Relaxed structures: VY on amorphous HfO2

The learned potential PET-MAD made the oxide and the electrode by melting and quenching. DFT then relaxed the atoms toward forces of 0.1 eV/Å.

A periodic stack of oxide and electrode (Hf42O84V26Y26), relaxed in r2SCAN:
178
Lattice="10.5 0 0 0 10.5 0 0 0 25.5594" pbc="T T T"
Hf 5.118 0.097 0.238
O 8.546 2.769 0.167
O 10.254 9.743 0.171
Hf 3.854 5.697 0.292
O 7.037 9.47 0.608
Hf 6.835 7.018 0.799
O 0.915 2.171 1.072
O 0.319 7.515 1.304
O 0.546 4.684 1.618
O 5.42 5.827 1.637
O 4.46 9.363 1.612
O 3.391 4.223 1.676
O 1.834 10.098 1.778
O 8.753 0.463 1.947
O 8.36 6.377 1.901
O 5.886 1.122 1.992
O 2.934 6.772 2.035
Hf 0.009 9.361 2.229
Hf 1.856 3.281 2.477
O 6.558 7.893 2.679
Hf 6.879 9.819 2.67
Hf 0.952 6.29 2.879
Hf 3.276 8.793 3.155
O 2.922 1.748 3.392
Hf 4.269 5.485 3.365
O 8.95 8.754 3.527
Hf 4.898 1.679 3.63
Hf 9 1.797 3.567
O 1.239 8.168 3.591
O 5.158 3.635 3.709
O 0.044 0.278 3.829
Hf 8.062 6.892 3.757
O 0.367 2.873 3.933
O 2.232 4.954 3.901
O 8.04 3.432 4.021
O 5.195 10.108 4.026
O 9.846 5.808 4.226
O 4.22 7.38 4.238
O 7.673 0.378 4.313
O 6.548 5.815 4.545
O 2.618 9.868 4.877
Hf 1.622 1.124 4.98
Hf 9.694 4.04 5.335
Hf 9.36 9.893 5.357
Hf 6.308 3.979 5.5
O 7.088 8.235 5.454
O 5.687 1.795 5.58
O 9.379 1.789 5.643
O 4.446 5.191 5.618
Hf 6.165 10.143 5.911
Hf 5.439 7.062 6.013
O 2.557 2.462 6.145
O 10.087 8.229 6.186
O 0.62 0.065 6.42
Hf 1.58 8.584 6.426
Hf 2.609 4.648 6.47
O 8.136 3.917 6.632
O 2.284 6.729 6.559
O 4.793 8.899 6.649
O 0.557 4.346 6.684
O 8.066 10.175 6.887
Y 4.348 2.139 7.539
Y 8.135 1.716 7.686
V 4.98 4.902 7.862
Y 8.785 8.294 8.109
Y 1.204 0.927 8.437
V 2.734 6.761 8.525
Y 7.735 4.787 8.677
Y 4.16 9.584 8.707
Y 0.453 4.558 8.938
V 3.298 4.83 9.379
V 1.059 8.502 9.614
Y 5.693 6.926 9.91
V 10.034 10.275 10.436
V 9.828 6.574 10.538
V 9.307 2.268 10.648
Y 5.53 3.04 10.566
Y 6.853 10.293 10.904
V 3.219 8.073 10.963
V 1.767 6.18 11.101
V 8.796 8.184 11.099
V 1.931 10.277 11.278
V 9.357 3.822 11.572
Y 1.959 2.767 11.686
V 0.586 8.418 12.065
Y 7.268 5.719 12.547
V 4.195 0.035 12.664
V 5.271 8.186 12.719
Y 4.016 5.357 12.969
Y 10.212 0.635 13.279
V 2.558 8.1 13.289
Y 7.256 2.156 13.462
Y 10.434 6.025 13.596
V 2.725 0.409 13.873
Y 8.007 8.667 13.989
V 3.983 8.065 14.773
V 4.007 2.722 14.908
Y 0.968 3.276 15.262
V 8.203 4.706 15.303
V 2.389 6.183 15.348
V 6.159 6.764 15.287
Y 5.499 0.009 15.445
V 6.469 4.088 15.397
Y 0.918 8.865 15.715
V 4.485 5.353 15.892
Y 2.636 1.011 17.099
V 5.137 2.487 17.05
Y 0.022 5.879 17.122
Y 8.315 1.986 17.242
V 3.151 4.044 17.22
Y 7.754 8.326 17.62
Y 4.091 7.713 17.719
Y 6.353 4.924 18.39
O 8.1 10.337 18.661
O 6.346 2.548 18.792
O 9.975 1.835 18.985
O 5.692 8.941 19.061
Hf 6.127 0.421 19.189
Hf 0.904 3.328 19.155
O 0.079 5.17 19.268
O 7.335 6.892 19.293
O 2.795 4.32 19.415
Hf 4.05 2.641 19.501
O 4.719 6.559 19.521
Hf 9.95 10.4 19.486
O 2.216 1.687 19.716
Hf 9.072 6.157 20.123
O 1.356 9.699 20.063
O 8.037 4.412 20.156
O 5.217 4.089 20.54
O 9.622 8.325 20.537
O 4.537 0.704 20.583
Hf 6.082 7.687 20.699
O 7.011 1.263 20.897
Hf 3.747 5.491 20.922
Hf 2.703 0.312 21.18
Hf 6.886 3.247 21.235
Hf 1.087 8.059 21.248
O 1.993 6.293 21.447
O 9.727 0.293 21.49
O 0.567 3.286 21.461
O 6.809 9.33 21.659
O 7.733 6.971 21.896
O 10.096 6.059 21.956
O 2.869 8.909 21.951
O 4.72 6.976 22.113
O 3.102 4.17 22.372
Hf 8.737 8.767 22.459
Hf 9.937 1.984 22.565
Hf 6.483 0.553 22.779
O 7.047 4.53 22.82
Hf 1.104 4.815 22.756
O 2.347 1.288 22.858
O 7.947 2.21 22.914
O 5.36 2.36 22.899
O 0.299 8.595 22.951
O 9.714 3.902 23.501
Hf 8.598 5.78 23.462
Hf 3.823 8.123 23.669
O 8.159 10.252 23.677
Hf 3.518 2.758 23.76
O 5.015 9.842 23.855
O 8.833 7.663 24.241
O 10.403 1.403 24.419
O 2.526 6.631 24.446
Hf 6.762 3.459 24.511
O 1.738 3.654 24.451
O 0.066 5.771 24.575
O 2.252 9.153 24.725
O 6.568 1.337 24.934
O 4.791 4.063 24.881
Hf 0.549 7.748 24.88
O 5.077 7.192 25.039
O 7.458 5.329 25.151
O 3.487 1.299 25.381
Hf 1.59 0.425 25.482
Hf 8.552 0.675 25.469
Hf 10.432 3.672 25.491

A periodic stack of oxide and electrode (Hf42O84V26Y26), relaxed in r2SCAN:
178
Lattice="10.5 0 0 0 10.5 0 0 0 25.3584" pbc="T T T"
O 9.335 7.847 0.045
O 0.535 0.615 0.077
O 6.704 8.719 0.111
Hf 5.337 2.985 0.249
Hf 6.836 0.184 0.487
O 4.828 0.935 0.46
O 7.245 2.212 0.479
Hf 2.41 7.195 0.834
O 1.065 5.529 0.858
O 3.705 8.799 1.02
O 7.065 6.607 1.609
Hf 5.445 7.936 1.643
O 8.587 10.423 1.56
O 4.027 6.316 1.738
O 2.379 0.699 1.799
O 3.988 2.843 1.789
O 6.083 4.128 1.802
O 9.828 3.163 1.856
Hf 0.183 1.13 2.045
Hf 9.696 8.361 1.968
O 5.894 9.88 2.271
O 1.236 7.751 2.363
Hf 7.7 2.978 2.461
Hf 4.227 0.897 2.713
Hf 0.245 4.765 2.668
O 9.5 6.377 2.653
Hf 4.224 4.601 2.762
O 0.167 9.858 2.975
O 6.333 1.633 3.076
O 2.238 4.403 3.264
O 8.21 8.493 3.311
O 8.839 1.51 3.613
Hf 7.631 6.534 3.681
O 5.76 7.521 3.687
Hf 7.495 10.408 3.7
O 0.959 1.786 3.832
O 8.013 4.471 3.816
O 3.528 9.699 3.865
Hf 1.677 8.802 4.112
O 3.808 1.968 4.47
O 4.975 4.869 4.488
O 0.104 4.178 4.591
Hf 2.066 3.082 4.976
O 0.41 7.465 5.094
O 2.945 7.456 5.098
O 5.986 10.175 5.132
Hf 4.696 8.483 5.198
Hf 10.054 1.192 5.338
O 8.677 10.119 5.414
O 0.875 10.025 5.542
O 8.364 6.629 5.558
Hf 8.915 4.535 5.826
Hf 4.722 1.098 6.295
O 2.733 4.615 6.3
O 1.028 2.127 6.448
O 8.796 2.539 6.413
Hf 1.543 6.358 6.381
O 6.891 4.683 6.498
Hf 4.867 4.993 6.473
Hf 9.903 8.61 6.509
O 5.265 7.075 6.616
O 4.005 9.642 6.824
O 4.86 2.982 6.942
O 0.069 4.944 6.955
Y 7.576 10.401 7.4
Y 1.992 0.135 7.471
Y 7.349 6.648 7.726
Y 6.917 3.039 8.066
Y 10.216 2.636 8.356
V 2.574 4.346 8.52
Y 4.134 7.933 8.491
V 10.188 5.766 8.637
V 3.964 3.074 8.75
V 0.883 7.761 8.739
V 10.166 10.187 9.116
V 9.012 8.594 9.33
V 5.142 5.311 9.862
V 8.162 4.874 10.249
V 2.06 6.13 10.198
V 8.264 0.553 10.301
Y 5.334 0.698 10.327
Y 2.23 1.674 10.805
V 0.33 4.233 10.763
V 5.591 3.81 10.881
V 9.874 6.586 10.968
V 8.205 3.058 11.067
V 3.009 4.425 11.136
Y 6.853 7.974 11.186
Y 2.181 8.854 11.156
V 10.041 1.626 11.435
Y 9.77 9.209 12.392
Y 4.109 6.626 12.591
V 9.612 4.705 12.692
V 1.194 6.108 12.786
Y 7.279 1.058 13.22
V 1.537 3.563 13.189
Y 6.882 5.022 13.416
V 0.941 0.967 13.63
Y 4.255 2.953 13.809
V 9.891 2.352 13.851
Y 3.499 10.19 13.915
Y 6.131 8.264 14.725
V 0.538 4.683 14.869
Y 9.278 7.012 14.922
V 1.959 7.232 14.935
V 2.877 5.474 15.092
V 9.568 10.361 15.199
V 0.601 9.435 15.445
Y 8.475 3.348 16.233
Y 1.627 2.166 16.345
Y 6.084 0.429 16.489
Y 5.135 3.729 17.257
Y 3.492 8.733 17.289
Y 1.109 6.053 17.687
Y 6.308 6.66 17.873
Y 9.054 9.028 18.082
O 4.633 10.43 18.225
O 9.202 2.56 18.381
O 7.382 10.454 18.385
O 1.754 1.85 18.619
O 5.375 2.425 19.066
Hf 7.416 1.801 19.164
Hf 8.745 4.588 19.201
O 4.65 7.795 19.191
Hf 3.517 1.284 19.259
O 5.051 5.067 19.333
O 10.402 10.348 19.328
O 7.733 6.255 19.385
O 0.082 7.343 19.353
O 2.203 5.556 19.567
Hf 5.934 9.457 19.623
Hf 0.089 1.926 19.843
O 0.094 4.105 19.904
O 7.465 3.578 20.395
Hf 3.816 6.366 20.36
Hf 0.799 9.007 20.421
O 6.37 0.702 20.732
O 8.842 1.34 20.72
Hf 5.407 3.598 20.774
Hf 0.617 5.824 20.99
O 3.736 2.289 21.053
Hf 7.745 7.25 21.137
O 2.089 7.458 21.122
O 9.396 8.397 21.396
O 9.079 5.508 21.492
O 6.259 8.651 21.478
O 0.978 2.001 21.709
O 3.943 4.688 21.762
O 6.395 5.574 21.968
Hf 7.583 1.141 22.343
O 4.284 7.232 22.342
O 1.477 4.689 22.37
O 0.997 9.48 22.461
O 6.379 2.833 22.55
Hf 2.643 2.991 22.632
Hf 7.908 4.291 22.804
O 8.941 2.583 23.104
O 0.463 6.91 23.065
Hf 2.446 8 23.079
O 7.8 7.681 23.3
O 9.144 0.03 23.38
Hf 9.767 8.598 23.431
Hf 5.694 8.7 23.442
Hf 4.8 5.493 23.479
Hf 0.196 1.45 23.564
O 6.498 0.075 23.748
O 2.437 1.283 23.762
O 3.826 9.382 23.75
O 4.016 3.697 24.191
O 0.861 3.234 24.253
Hf 0.622 5.179 24.274
O 9.065 5.238 24.323
O 2.756 6.301 24.31
O 6.552 4.735 24.443
O 5.46 6.99 24.684
O 1.558 8.658 24.933
Hf 7.59 6.585 25.055
Hf 2.666 10.458 25.262

A periodic stack of oxide and electrode (Hf42O84V26Y26), relaxed in r2SCAN:
178
Lattice="10.5 0 0 0 10.5 0 0 0 25.0566" pbc="T T T"
O 1.392 0.457 0.263
Hf 1.293 4.274 0.408
O 7.844 2.767 0.571
O 10.039 5.386 0.69
Hf 6.52 9.235 0.748
O 7.453 5.356 1
O 4.93 2.599 1.149
O 0.039 2.784 1.258
O 4.86 10.438 1.293
Hf 10.198 0.699 1.416
O 2.122 6.087 1.463
O 4.788 6.077 1.486
O 3.223 8.571 1.5
O 8.069 7.755 1.615
Hf 6.64 1.542 1.689
O 10.374 9.16 1.764
O 2.708 3.722 1.876
O 7.909 10.322 1.94
Hf 8.851 4.036 1.963
Hf 1.369 7.864 2.143
O 5.767 8.359 2.425
Hf 6.582 6.452 2.503
O 2.564 0.408 2.795
Hf 3.584 2.172 2.853
O 8.263 2.256 2.929
Hf 3.563 5.289 2.99
O 10.074 5.006 3.218
Hf 4.181 9.516 3.182
Hf 8.813 9.002 3.347
O 5.38 1.068 3.415
O 7.491 4.804 3.491
O 10.225 0.482 3.551
O 2.637 8.059 3.715
O 4.527 3.673 3.87
O 10.384 7.662 3.92
O 2.022 2.521 4.223
O 5.267 6.077 4.155
O 7.679 7.425 4.223
O 2.213 5.497 4.396
Hf 9.129 5.817 4.717
Hf 1.564 0.559 4.833
Hf 8.882 1.676 4.811
O 7.871 10.295 4.751
O 3.653 0.077 5.039
O 9.747 3.459 5.235
Hf 6.162 4.192 5.152
Hf 5.846 0.497 5.408
O 6.966 2.33 5.388
Hf 1.213 3.899 5.484
Hf 1.769 7.271 5.481
Hf 5.772 7.708 5.462
O 1.369 9.228 5.814
O 7.642 5.238 6.048
O 0.225 5.892 6.033
O 10.348 0.904 6.114
O 3.804 7.536 6.082
O 5.83 9.395 6.649
O 5.155 4.378 6.877
O 2.503 4.734 6.954
O 4.81 1.366 7.075
Y 3.47 9.68 7.117
Hf 3.551 2.938 7.475
Y 10.171 9.554 7.479
V 1.007 1.774 7.639
Y 3.89 6.197 7.952
V 6.922 8.645 8.09
Y 7.128 5.46 8.21
Y 0.54 5.522 8.251
V 1.633 0.8 9.034
V 1.809 8.041 9.309
Y 5.446 1.081 9.374
Y 9.129 2.162 9.426
V 8.611 7.721 9.702
V 5.535 8.136 9.852
V 7.761 9.8 10.048
V 2.999 9.25 10.134
Y 2.162 3.2 10.649
V 5.148 4.074 10.658
V 6.915 3.445 11.077
V 6.627 6.435 11.12
Y 9.369 5.518 11.367
Y 0.358 9.811 11.385
Y 3.388 6.42 11.508
V 3.265 0.616 11.686
V 5.358 9.596 11.744
V 7.295 0.837 11.956
V 5.106 1.946 12.271
Y 8.169 8.629 12.597
Y 9.841 2.288 12.796
V 5.918 4.736 13.098
V 3.482 3.878 13.297
V 5.693 7.357 13.458
Y 3.252 8.895 13.794
V 7.013 2.272 14.035
V 5.96 10.43 13.95
Y 0.814 5.218 14.171
V 7.915 6.301 14.223
Y 2.009 1.471 14.399
V 8.325 4.493 14.359
V 4.105 5.908 14.442
V 4.842 2.59 14.62
V 8.491 0.34 14.874
Y 0.214 8.755 14.972
V 7.84 9.057 15.43
Y 6.13 4.762 16.331
Y 5.577 8.126 16.59
Y 9.653 2.815 16.696
Y 2.325 6.633 16.801
Y 6.15 1.07 16.902
Y 3.139 3.446 16.858
Y 9.301 6.391 17.248
Y 2.621 10.267 17.267
O 4.742 9.976 17.76
Y 9.134 9.949 18.044
O 4.884 4.05 18.27
O 6.96 5.951 18.427
O 9.497 4.381 18.532
O 0.835 6.263 18.499
O 7.284 2.292 18.63
O 0.848 9.983 18.711
Hf 1.069 4.299 19.106
Hf 4.672 6.129 19.112
O 3.148 7.796 19.147
O 9.387 7.992 19.192
Hf 1.012 8.047 19.342
O 2.528 2.757 19.356
Hf 7.683 4.198 19.364
O 6.929 9.806 19.54
Hf 7.406 7.688 19.656
Hf 4.688 9.193 19.65
Hf 0.948 1.222 19.785
O 9.407 0.885 19.903
O 3.027 10.485 20.001
Hf 4.313 3.321 20.103
Hf 7.429 1.171 20.396
O 3.237 5.202 20.413
O 5.827 4.719 20.507
O 5.229 1.576 20.631
O 5.48 7.401 20.653
O 8.293 5.695 20.826
O 0.757 4.524 21.149
O 7.715 3.077 21.212
O 0.735 7.248 21.262
O 1.638 1.498 21.707
O 7.678 8.31 21.703
O 4.909 9.644 21.742
Hf 3.636 0.734 21.841
Hf 9.971 5.78 22.081
O 3.757 3.268 22.18
O 7.748 0.501 22.32
Hf 6.807 4.75 22.305
Hf 2.531 4.984 22.325
O 0.119 9.886 22.484
Hf 5.811 8.039 22.603
O 3.033 6.945 22.884
Hf 1.356 8.235 22.972
Hf 8.78 9.403 23.027
O 2.609 9.816 23.061
O 5.675 6.126 23.154
O 9.729 2.596 23.261
O 8.432 5.311 23.401
Hf 0.684 1.335 23.479
O 6.188 3.226 23.51
O 9.854 7.565 23.497
O 0.896 5.321 23.55
Hf 7.899 1.978 23.788
O 4.071 1.085 23.899
O 1.984 2.809 24.213
O 7.389 8.293 24.205
Hf 4.284 3.013 24.312
O 3.354 4.874 24.412
O 4.791 8.488 24.475
O 9.366 0.408 24.567
O 6.754 0.582 24.875
O 1.76 8.06 24.906
Hf 8.663 6.569 25.005
Hf 3.564 6.847 25.016
Hf 3.224 10.023 25.043

A periodic stack of oxide and electrode (Hf42O84V26Y26), relaxed in r2SCAN:
178
Lattice="10.5 0 0 0 10.5 0 0 0 25.7108" pbc="T T T"
O 8.866 8.387 0.235
Hf 3.031 7.495 0.35
O 4.798 0.903 0.504
O 1.357 1.791 0.57
O 8.55 2.897 0.583
O 0.181 4.658 0.716
Hf 6.944 7.356 0.735
O 8.624 6.038 0.816
Hf 6.638 1.999 0.986
O 2.758 9.412 1.034
O 7.455 0.098 1.129
Hf 3.268 2.326 1.054
O 3.7 5.719 1.062
O 5.047 8.107 1.268
O 1.219 6.955 1.385
O 5.008 3.328 1.553
O 6.238 5.579 1.64
O 0.417 9.752 1.713
Hf 8.685 4.386 1.992
Hf 8.904 9.608 2.017
Hf 4.555 9.909 2.022
Hf 1.38 5.214 2.563
O 7.687 8.098 2.632
O 3.033 0.962 2.719
O 7.341 2.901 2.675
O 2.745 3.679 2.651
O 10.304 3.726 2.941
Hf 4.707 5.205 2.959
O 5.768 0.558 3.166
Hf 1.291 10.421 3.384
O 3.034 6.261 3.493
O 4.12 9.133 3.777
O 9.611 10.392 3.755
O 7.986 5.106 3.904
O 1.219 1.637 4.395
O 5.024 3.688 4.441
O 5.524 6.451 4.411
Hf 3.241 2.44 4.472
O 0.754 5.301 4.498
Hf 7.615 7.079 4.473
O 1.667 8.928 4.619
Hf 7.091 3.12 4.653
O 9.488 7.585 4.761
Hf 0.192 3.314 4.912
O 8.956 2.257 4.997
Hf 3.361 7.643 5.022
Hf 5.343 10.302 5.033
O 7.2 9.257 5.297
Hf 8.552 0.273 5.504
O 3.942 1.063 5.59
O 6.71 1.374 5.684
O 2.212 3.571 5.695
Hf 0.346 8.169 6.033
O 4.684 8.693 6.212
O 3.535 6.045 6.404
O 7.354 4.016 6.472
Hf 1.599 5.447 6.521
O 7.41 6.708 6.535
O 10.064 9.975 6.527
Y 5.563 5.376 6.67
O 10.305 4.01 6.844
O 10.407 6.553 7.253
Hf 8.728 5.29 7.513
Y 6.339 8.492 7.673
Y 7.08 2.287 8.006
V 3.386 6.874 8.285
V 2.371 8.921 8.605
Y 9.944 10.285 8.726
Y 0.397 3.179 8.931
V 1.068 6.849 9.002
V 4.557 0.821 9.275
Y 3.704 3.97 9.651
V 5.2 6.613 9.739
V 6.907 0.155 9.912
V 6.688 5.067 10.028
V 2.308 0.682 10.075
V 4.154 8.964 10.102
V 8.504 4.192 10.173
Y 8.441 7.504 10.486
V 8.575 1.886 10.808
V 2.92 6.814 10.847
V 1.256 8.712 10.782
V 6.168 2.599 10.987
V 0.853 0.705 11.35
V 6.083 9.183 11.516
V 8.898 10.342 11.596
V 4.655 0.902 11.659
Y 0.446 5.525 11.763
V 3.151 9.581 12.217
V 4.656 5.19 12.269
V 5.373 6.988 12.338
V 7.067 0.714 12.655
Y 2.559 2.928 12.668
Y 7.733 4.589 13.059
Y 9.809 2.026 13.582
Y 0.285 9.191 13.588
Y 7.803 8.236 13.797
V 5.239 9.552 14.024
Y 2.886 7.25 14.177
Y 5.384 2.428 14.329
Y 2.707 0.302 15.037
Y 0.842 4.678 15.243
Y 5.691 5.837 15.257
V 5.324 8.911 15.707
Y 7.761 0.546 15.943
Y 9.493 7.386 16.504
Y 0.398 1.781 17.176
Y 8.415 4.149 17.343
Y 3.371 3.444 17.417
O 8.573 1.764 17.694
V 0.882 5.073 17.723
Y 2.267 8.278 17.721
Y 4.747 0.394 17.926
O 10.436 8.274 18.295
Y 6.1 7.526 18.453
O 1.575 6.281 19.088
V 2.235 0.724 19.245
O 3.828 7.736 19.174
O 5.672 1.731 19.428
Hf 7.636 1.798 19.499
O 7.612 3.785 19.455
Hf 9.99 6.616 19.641
O 3.314 4.036 19.749
O 5.423 5.871 19.845
O 8.114 7.773 19.766
O 5.851 9.345 19.849
Hf 0.099 9.653 19.776
Hf 1.298 3.158 19.975
O 8.796 0.076 20.201
Hf 3.343 6.024 20.201
O 3.513 0.564 20.822
Hf 4.267 2.443 20.767
Hf 3.919 9.082 20.775
Hf 6.976 5.146 20.895
O 9.07 5.513 20.994
O 0.809 0.615 21.126
O 0.348 7.985 21.077
Hf 7.349 8.956 21.186
O 10.182 3.032 21.327
O 7.615 1.73 21.573
O 5.64 3.715 21.588
O 3.803 7.239 21.797
O 1.877 5.624 21.866
O 6.808 7.121 21.955
Hf 9.576 1.206 22.102
O 2.592 2.891 22.095
O 2.41 9.285 22.322
O 5.44 9.314 22.416
Hf 2.3 0.838 22.584
Hf 9.584 4.519 22.671
O 8.598 9.824 22.748
O 4.825 1.492 22.842
O 7.597 4.507 22.807
Hf 1.446 7.527 22.796
Hf 6.669 2.648 23.124
Hf 5.326 7.263 23.364
Hf 2.511 4.489 23.523
O 8.908 2.527 23.622
O 10.086 6.359 23.555
O 0.572 1.038 23.662
O 4.381 5.389 23.668
O 0.622 3.855 23.945
Hf 4.956 10.371 24.156
O 6.79 0.889 24.411
O 3.961 8.321 24.449
O 2.947 0.366 24.454
O 2.013 6.282 24.546
O 0.888 8.49 24.651
Hf 8.165 9.943 24.699
O 6.491 8.787 24.765
O 6.312 6.266 24.87
O 6.293 3.259 25.052
O 3.353 3.497 25.127
Hf 10.243 2.57 25.275
Hf 1.202 10.28 25.527
O 9.688 0.468 25.59
Hf 5.102 4.762 25.558
Hf 10.37 6.605 25.569

A periodic stack of oxide and electrode (Hf42O84V26Y26), relaxed in r2SCAN:
178
Lattice="10.5 0 0 0 10.5 0 0 0 25.7237" pbc="T T T"
Hf 4.732 10.308 0.042
Hf 1.36 1.299 0.281
O 0.351 3.608 0.328
O 7.855 5.153 0.408
Hf 7.898 1.212 0.609
O 5.923 2.188 0.826
Hf 0.24 8.35 0.8
O 9.853 1.377 0.994
O 1.414 10.016 1.209
O 9.027 9.332 1.323
O 6.506 10.367 1.402
O 2.118 5.093 1.616
O 7.313 7.238 1.723
O 1.867 7.585 1.723
O 4.204 9.332 1.781
O 5.836 4.622 1.925
O 8.048 2.88 2.125
O 1.648 2.206 2.173
Hf 10.158 2.917 2.341
Hf 7.731 5.248 2.507
O 10.125 7.3 2.529
O 9.751 4.827 2.728
Hf 5.734 2.823 2.881
Hf 2.588 9.052 2.907
O 4.266 1.309 2.958
Hf 8.521 8.367 3.042
Hf 1.168 6.053 3.093
Hf 5.54 10.173 3.213
Hf 2.646 2.249 3.942
O 1.84 0.176 4
O 6.644 1.329 3.956
O 7.892 6.585 4.017
O 9.83 1.918 4.104
O 1.542 4.099 4.061
O 2.345 7.384 4.192
O 7.08 9.266 4.227
O 4.361 3.425 4.303
O 7.075 4.039 4.321
O 4.198 9.135 4.334
O 9.918 9.04 4.625
Hf 0.196 0.334 5.162
Hf 8 2.208 5.157
O 0.026 6.017 5.245
Hf 8.315 5.608 5.709
O 1.533 2.155 5.789
O 4.516 5.925 5.834
Hf 3.814 7.703 5.806
Hf 0.665 4.129 5.89
Hf 5.367 4.166 6.017
O 8.663 0.506 6.078
O 9.164 3.721 6.099
Hf 7.362 9.184 6.312
O 8.411 7.498 6.433
Hf 0.105 7.862 6.426
O 6.706 2.593 6.647
O 5.533 8.569 6.721
O 2.084 7.652 6.88
O 0.627 9.93 6.882
O 1.917 4.546 7.32
Y 2.565 2.539 7.936
Y 5.614 1.402 8.172
Y 9.376 0.202 8.412
Y 8.089 3.783 8.39
Y 2.233 9.41 8.431
V 8.642 6.98 8.478
Y 1.367 5.947 8.962
Y 5.745 8.502 9.143
Y 4.668 4.98 9.576
V 10.114 8.23 9.634
V 7.447 1.219 10.443
V 7.19 5.922 10.512
Y 0.422 2.489 10.644
V 9.39 5.768 10.636
V 0.871 9.904 10.767
V 6.194 2.76 10.869
V 8.066 8.423 10.962
Y 3.654 0.885 11.33
Y 2.925 7.883 11.62
V 9.214 0.151 11.758
V 8.426 3.571 11.769
V 10.192 7.788 12.021
V 6.341 9.942 12.088
Y 2.927 4.445 12.431
V 6.253 4.645 12.498
V 6.026 7.445 12.473
V 10.323 4.795 12.726
V 8.246 6.295 13.009
V 0.894 10.087 13.007
V 7.633 1.422 13.062
V 10.289 2.256 13.473
V 8.303 9.017 13.512
Y 5.1 2.472 14.221
V 5.663 5.566 14.164
V 3.367 0.006 14.336
V 2.183 1.447 14.261
Y 0.275 7.372 14.472
V 6.159 9.836 14.497
V 9.558 0.729 14.589
Y 8.215 3.903 14.891
V 6.833 7.517 15.022
Y 3.701 7.553 14.952
Y 1.542 4.291 15.423
Y 1.306 9.88 16.402
Y 8.375 9.412 16.742
Y 9.235 6.228 17.217
Y 6.918 1.643 17.274
Y 3.392 1.895 17.274
Y 5.602 5.515 17.306
Y 10.151 2.317 17.583
Y 4.993 9.233 17.586
Y 2.325 6.522 18.236
O 7.497 5.788 18.51
O 8.993 8.118 18.551
O 0.235 6.393 18.996
O 5.117 7.335 19.166
O 6.747 9.767 19.182
O 9.443 3.684 19.357
O 3.398 1.762 19.545
O 7.11 1.932 19.506
Hf 7.233 7.652 19.535
O 5.297 4.148 19.618
Hf 7.377 4.065 19.671
O 0.098 10.118 19.728
O 2.075 8.32 19.835
Hf 2.167 10.466 19.751
Hf 0.424 4.703 20.109
Hf 8.52 0.215 20.168
Hf 5.36 0.908 20.192
Hf 10.432 8.118 20.197
O 4.138 9.768 20.184
Hf 3.582 3.606 20.535
O 2.768 5.721 20.482
Hf 4.04 7.792 20.819
O 7.256 6.113 20.92
O 8.473 8.718 20.896
O 1.397 3.374 21.274
O 0.293 6.236 21.608
O 6.969 0.57 21.727
O 9.42 1.316 21.709
O 4.557 2.074 21.69
O 7.452 3.635 21.654
O 1.951 0.487 21.823
O 4.793 6.286 22.196
O 0.237 8.704 22.178
O 5.359 8.66 22.292
O 3.491 4.112 22.545
O 2.77 7.768 22.493
Hf 0.704 1.979 22.64
Hf 6.57 5.275 22.581
Hf 2.272 5.717 22.553
Hf 7.931 2.191 23.024
Hf 1.758 9.478 23.307
Hf 6.802 9.714 23.263
O 9.709 3.161 23.366
Hf 9.934 7.224 23.383
O 8.362 5.687 23.51
O 6.003 3.424 23.633
Hf 4.117 2.421 23.721
O 8.217 8.295 23.784
Hf 4.478 7.504 23.925
O 5.374 0.664 23.99
O 0.728 5.392 24.007
O 1.983 2.774 24.141
O 0.73 0.516 24.187
O 7.954 0.544 24.38
O 3.089 6.137 24.46
O 5.966 6.066 24.579
O 0.767 8.263 24.559
O 3.431 9.171 24.561
Hf 9.472 4.509 24.905
O 5.95 8.652 24.978
O 7.973 2.966 25.068
O 4.101 3.806 25.347
O 3.345 1.202 25.533
Hf 2.238 4.585 25.497
O 9.572 6.789 25.495
Hf 7.517 7.169 25.453
Hf 6.129 3.997 25.666
